Relaxed structures from a DFT study of SiBr(CH3)3 adsorbed on W(110)

They can include metastable forms and reference structures, such as a clean host or a free molecule. Learned potentials proposed many of the starting structures, and made any amorphous part.

A slab (BrC3H9SiW64), relaxed in rev-vdW-DF2 with the first 32 atoms held:
78
Lattice="10.9878 0 0 -3.6626 10.3594 0 0 0 27.5" pbc="T T F"
W 0 0 6
W 2.747 0 6
W 5.494 0 6
W 8.241 0 6
W -0.916 2.59 6
W 1.831 2.59 6
W 4.578 2.59 6
W 7.325 2.59 6
W -1.831 5.18 6
W 0.916 5.18 6
W 3.663 5.18 6
W 6.41 5.18 6
W -2.747 7.769 6
W 0 7.769 6
W 2.747 7.769 6
W 5.494 7.769 6
W 0.916 1.295 8.243
W 3.663 1.295 8.243
W 6.41 1.295 8.243
W 9.156 1.295 8.243
W 0 3.885 8.243
W 2.747 3.885 8.243
W 5.494 3.885 8.243
W 8.241 3.885 8.243
W -0.916 6.475 8.243
W 1.831 6.475 8.243
W 4.578 6.475 8.243
W 7.325 6.475 8.243
W -1.831 9.064 8.243
W 0.916 9.064 8.243
W 3.663 9.064 8.243
W 6.41 9.064 8.243
W 0.001 0.001 10.49
W 5.495 0 10.484
W 8.241 0 10.491
W 1.831 2.59 10.487
W 4.57 2.597 10.493
W 7.324 2.59 10.486
W 10.071 2.591 10.488
W -1.83 5.181 10.486
W 0.925 5.173 10.494
W 3.662 5.178 10.491
W 6.411 5.179 10.489
W -2.747 7.769 10.491
W 0 7.768 10.485
W 2.746 7.77 10.488
W 5.493 7.768 10.492
W -0.914 10.357 10.486
W 0.907 1.284 12.649
W 3.661 1.28 12.639
W -0.013 3.88 12.643
W 5.512 3.891 12.645
W 1.834 6.493 12.644
W 4.59 6.491 12.646
W 6.408 1.296 12.656
W 9.151 1.292 12.658
W 2.748 3.882 12.736
W 8.242 3.885 12.659
W -0.912 6.474 12.658
W 7.332 6.478 12.661
W -1.831 9.059 12.658
W 0.916 9.065 12.656
W 3.663 9.072 12.661
W 6.41 9.065 12.666
H 0.949 1.071 15.431
H 4.046 0.81 15.506
Br 2.883 4.199 15.488
C 0.929 1.554 16.424
H 0.116 2.295 16.427
C 4.026 1.187 16.544
H 4.982 1.693 16.739
Si 2.576 2.314 16.845
H 3.951 0.308 17.207
H 0.689 0.768 17.159
C 2.6 3.071 18.554
H 3.551 3.587 18.749
H 1.78 3.791 18.686
H 2.482 2.276 19.308

A slab (BrC3H9SiW64), relaxed in rev-vdW-DF2 with the first 32 atoms held:
78
Lattice="10.9878 0 0 -3.6626 10.3594 0 0 0 27.5" pbc="T T F"
W 0 0 6
W 2.747 0 6
W 5.494 0 6
W 8.241 0 6
W -0.916 2.59 6
W 1.831 2.59 6
W 4.578 2.59 6
W 7.325 2.59 6
W -1.831 5.18 6
W 0.916 5.18 6
W 3.663 5.18 6
W 6.41 5.18 6
W -2.747 7.769 6
W 0 7.769 6
W 2.747 7.769 6
W 5.494 7.769 6
W 0.916 1.295 8.243
W 3.663 1.295 8.243
W 6.41 1.295 8.243
W 9.156 1.295 8.243
W 0 3.885 8.243
W 2.747 3.885 8.243
W 5.494 3.885 8.243
W 8.241 3.885 8.243
W -0.916 6.475 8.243
W 1.831 6.475 8.243
W 4.578 6.475 8.243
W 7.325 6.475 8.243
W -1.831 9.064 8.243
W 0.916 9.064 8.243
W 3.663 9.064 8.243
W 6.41 9.064 8.243
W 2.746 -0.001 10.49
W 5.494 0 10.491
W 8.24 -0.001 10.485
W 10.986 0.001 10.488
W -0.916 2.591 10.486
W 1.831 2.59 10.491
W 4.579 2.591 10.492
W 7.326 2.589 10.489
W 0.916 5.178 10.484
W 3.661 5.18 10.488
W 6.411 5.181 10.491
W 9.147 5.186 10.493
W -2.747 7.77 10.488
W 0.002 7.769 10.486
W 2.748 7.77 10.485
W 5.503 7.763 10.494
W 5.482 3.869 12.647
W 8.241 3.867 12.646
W -0.902 6.481 12.64
W 4.561 6.466 12.643
W 6.408 9.079 12.642
W 0.916 1.302 12.658
W 3.662 1.294 12.666
W 6.408 1.288 12.66
W 9.157 1.294 12.659
W -0.002 3.887 12.657
W 2.74 3.882 12.661
W 1.83 6.474 12.657
W 7.329 6.475 12.735
W -1.823 9.076 12.65
W 0.921 9.066 12.658
W 3.664 9.062 12.658
H -1.476 9.053 15.395
Br 7.046 6.274 15.485
H -0.39 6.163 15.574
H -2.964 9.521 16.267
C -2.015 8.972 16.355
C -0.756 6.133 16.614
Si -2.268 7.194 16.843
H -0.954 5.082 16.873
H -1.392 9.474 17.115
H 0.058 6.506 17.259
C 7.96 7.022 18.542
H 7.035 7.61 18.626
H 7.728 5.973 18.775
H -2.318 7.391 19.3

A slab (BrC3H9SiW64), relaxed in rev-vdW-DF2 with the first 32 atoms held:
78
Lattice="10.9878 0 0 -3.6626 10.3594 0 0 0 27.5" pbc="T T F"
W 0 0 6
W 2.747 0 6
W 5.494 0 6
W 8.241 0 6
W -0.916 2.59 6
W 1.831 2.59 6
W 4.578 2.59 6
W 7.325 2.59 6
W -1.831 5.18 6
W 0.916 5.18 6
W 3.663 5.18 6
W 6.41 5.18 6
W -2.747 7.769 6
W 0 7.769 6
W 2.747 7.769 6
W 5.494 7.769 6
W 0.916 1.295 8.243
W 3.663 1.295 8.243
W 6.41 1.295 8.243
W 9.156 1.295 8.243
W 0 3.885 8.243
W 2.747 3.885 8.243
W 5.494 3.885 8.243
W 8.241 3.885 8.243
W -0.916 6.475 8.243
W 1.831 6.475 8.243
W 4.578 6.475 8.243
W 7.325 6.475 8.243
W -1.831 9.064 8.243
W 0.916 9.064 8.243
W 3.663 9.064 8.243
W 6.41 9.064 8.243
W 2.746 0 10.493
W 5.495 0 10.492
W 10.986 0.002 10.488
W 1.83 2.59 10.488
W 4.577 2.589 10.487
W 7.329 2.585 10.488
W 10.065 2.594 10.492
W 0.918 5.178 10.481
W 3.66 5.182 10.48
W 6.415 5.181 10.492
W 9.152 5.179 10.494
W 0.001 7.77 10.488
W 2.747 7.77 10.488
W 5.501 7.766 10.492
W 8.238 7.773 10.49
W 4.58 10.358 10.488
W 5.469 3.865 12.623
W -0.884 6.496 12.625
W 0.913 1.297 12.66
W 3.659 1.291 12.664
W 6.405 1.282 12.656
W 9.156 1.294 12.66
W 0.013 3.895 12.655
W 2.739 3.886 12.658
W 8.258 3.87 12.689
W 1.842 6.474 12.659
W 4.569 6.464 12.654
W 7.298 6.488 12.695
W -1.826 9.076 12.657
W 0.921 9.07 12.666
W 3.664 9.063 12.659
W 6.41 9.063 12.659
Br 8.027 5.32 15.17
H 5.247 3.016 15.53
H 4.41 5.993 15.544
H 5.377 7.21 16.424
C 5.737 3.156 16.508
C 4.963 6.192 16.478
H 6.582 2.454 16.566
Si 6.284 4.915 16.762
H 5.005 2.888 17.288
H 4.238 6.153 17.309
C 7.219 5.173 18.359
H 7.613 6.196 18.432
H 8.058 4.469 18.451
H 6.54 5.007 19.211

A slab (BrC3H9SiW64), relaxed in rev-vdW-DF2 with the first 32 atoms held:
78
Lattice="10.9878 0 0 -3.6626 10.3594 0 0 0 27.5" pbc="T T F"
W 0 0 6
W 2.747 0 6
W 5.494 0 6
W 8.241 0 6
W -0.916 2.59 6
W 1.831 2.59 6
W 4.578 2.59 6
W 7.325 2.59 6
W -1.831 5.18 6
W 0.916 5.18 6
W 3.663 5.18 6
W 6.41 5.18 6
W -2.747 7.769 6
W 0 7.769 6
W 2.747 7.769 6
W 5.494 7.769 6
W 0.916 1.295 8.243
W 3.663 1.295 8.243
W 6.41 1.295 8.243
W 9.156 1.295 8.243
W 0 3.885 8.243
W 2.747 3.885 8.243
W 5.494 3.885 8.243
W 8.241 3.885 8.243
W -0.916 6.475 8.243
W 1.831 6.475 8.243
W 4.578 6.475 8.243
W 7.325 6.475 8.243
W -1.831 9.064 8.243
W 0.916 9.064 8.243
W 3.663 9.064 8.243
W 6.41 9.064 8.243
W 0 0 10.489
W 5.495 0.001 10.485
W 8.241 0 10.491
W 1.831 2.59 10.486
W 4.569 2.596 10.494
W 7.324 2.59 10.486
W 10.07 2.591 10.486
W -1.831 5.181 10.484
W 0.925 5.173 10.494
W 3.662 5.178 10.491
W 6.411 5.179 10.488
W -2.747 7.77 10.491
W 0.001 7.768 10.486
W 2.746 7.771 10.489
W 5.493 7.768 10.491
W -0.914 10.358 10.487
W 0.906 1.281 12.645
W 3.661 1.281 12.642
W -0.013 3.877 12.642
W 5.511 3.893 12.645
W 1.831 6.495 12.647
W 4.591 6.493 12.644
W 6.407 1.297 12.658
W 9.151 1.293 12.659
W 2.747 3.884 12.734
W 8.241 3.885 12.656
W -0.914 6.473 12.657
W 7.332 6.478 12.661
W -1.831 9.059 12.659
W 0.915 9.066 12.658
W 3.664 9.072 12.661
W 6.411 9.066 12.667
H 1.786 0.866 15.522
H -0.421 3.12 15.501
Br 3.005 4.216 15.475
C -0.125 3.425 16.52
C 2.016 1.151 16.563
H -0.279 4.51 16.614
H 3.077 0.924 16.745
Si 1.633 2.942 16.888
H 1.404 0.515 17.225
H -0.803 2.914 17.224
C 2.197 3.505 18.579
H 3.264 3.293 18.737
H 2.033 4.583 18.717
H 1.624 2.97 19.353

A slab (BrC3H9SiW64), relaxed in rev-vdW-DF2 with the first 32 atoms held:
78
Lattice="10.9878 0 0 -3.6626 10.3594 0 0 0 27.5" pbc="T T F"
W 0 0 6
W 2.747 0 6
W 5.494 0 6
W 8.241 0 6
W -0.916 2.59 6
W 1.831 2.59 6
W 4.578 2.59 6
W 7.325 2.59 6
W -1.831 5.18 6
W 0.916 5.18 6
W 3.663 5.18 6
W 6.41 5.18 6
W -2.747 7.769 6
W 0 7.769 6
W 2.747 7.769 6
W 5.494 7.769 6
W 0.916 1.295 8.243
W 3.663 1.295 8.243
W 6.41 1.295 8.243
W 9.156 1.295 8.243
W 0 3.885 8.243
W 2.747 3.885 8.243
W 5.494 3.885 8.243
W 8.241 3.885 8.243
W -0.916 6.475 8.243
W 1.831 6.475 8.243
W 4.578 6.475 8.243
W 7.325 6.475 8.243
W -1.831 9.064 8.243
W 0.916 9.064 8.243
W 3.663 9.064 8.243
W 6.41 9.064 8.243
W 2.746 0 10.488
W 5.493 -0.001 10.487
W 10.981 0.004 10.492
W 1.833 2.588 10.481
W 4.575 2.592 10.48
W 7.33 2.591 10.492
W 10.068 2.589 10.494
W 0.917 5.18 10.488
W 3.663 5.181 10.488
W 6.417 5.176 10.491
W 9.153 5.183 10.49
W -0.001 7.769 10.493
W 2.748 7.769 10.492
W 5.496 7.768 10.488
W 8.239 7.771 10.488
W 4.583 10.355 10.488
W 6.385 1.275 12.623
W 0.032 3.906 12.625
W 0.928 1.305 12.655
W 3.654 1.296 12.657
W 9.174 1.28 12.689
W 2.757 3.884 12.659
W 5.485 3.874 12.654
W 8.214 3.898 12.695
W -0.911 6.486 12.657
W 1.836 6.48 12.666
W 4.58 6.473 12.659
W 7.325 6.473 12.659
W -1.833 9.067 12.66
W 0.911 9.061 12.663
W 3.658 9.052 12.656
W 6.409 9.063 12.66
Br 8.939 2.728 15.171
H 6.146 0.439 15.523
H 5.325 3.421 15.544
H 6.3 4.631 16.422
C 6.633 0.576 16.504
C 5.88 3.616 16.477
H 3.809 10.226 16.567
Si 7.192 2.33 16.76
H 5.894 0.315 17.281
H 5.155 3.582 17.308
C 8.126 2.579 18.359
H 8.527 3.599 18.435
H 8.961 1.869 18.451
H 7.444 2.416 19.21
